Relaxed crystal structures

BeBCN3 (C2221), relaxed in r2SCAN:
{"group": "C222_1", "cell": {"a": 10.609, "b": 3.735, "c": 3.641}, "sites": [["Be", "4a", 0.0839, 0, 0], ["C", "4a", 0.4178, 0, 0], ["B", "4a", 0.7492, 0, 0], ["N", "4b", 0, 0.7152, 0.25], ["N", "8c", 0.1673, 0.268, 0.2778]]}

Be2B2PN5 (C2), relaxed in r2SCAN:
{"group": "C2", "cell": {"a": 8.584, "b": 3.833, "c": 5.991, "beta": 135.07}, "sites": [["P", "2a", 0, 0, 0], ["Be", "4c", 0.1928, -0.0196, 0.7892], ["B", "4c", 0.4037, -0.0085, 0.5959], ["N", "2b", 0, 0.7006, 0.5], ["N", "4c", 0.0865, 0.2471, 0.8848], ["N", "4c", 0.1979, 0.7502, 0.3096]]}

Be3N4Te (I-42m), relaxed in r2SCAN:
{"group": "I-42m", "cell": {"a": 4.179, "c": 8.342}, "sites": [["Te", "2a", 0, 0, 0], ["Be", "2b", 0, 0, 0.5], ["Be", "4d", 0, 0.5, 0.25], ["N", "8i", 0.2675, 0.2675, 0.1332]]}

ReBeCN (P63mc), relaxed in r2SCAN:
{"group": "P6_3mc", "cell": {"a": 2.841, "c": 10.229}, "sites": [["Re", "2a", 0, 0, 0], ["Be", "2b", "1/3", "2/3", 0.7191], ["C", "2b", "1/3", "2/3", 0.1312], ["N", "2b", "1/3", "2/3", 0.8795]]}

ReBeCN (P63mc), relaxed in r2SCAN:
{"group": "P6_3mc", "cell": {"a": 2.824, "c": 10.454}, "sites": [["Re", "2a", 0, 0, 0], ["Be", "2b", "1/3", "2/3", 0.7131], ["N", "2b", "1/3", "2/3", 0.133], ["C", "2b", "1/3", "2/3", 0.8762]]}

Be2BPN4 (C2221), relaxed in r2SCAN:
{"group": "C222_1", "cell": {"a": 6.546, "b": 6.653, "c": 5.518}, "sites": [["B", "4a", 0.1752, 0, 0], ["Be", "4a", 0.8272, 0, 0], ["P", "4b", 0, 0.6754, 0.25], ["Be", "4b", 0, 0.3198, 0.25], ["N", "8c", 0.3087, 0.9883, 0.7681], ["N", "8c", 0.5162, 0.3157, 0.0094]]}
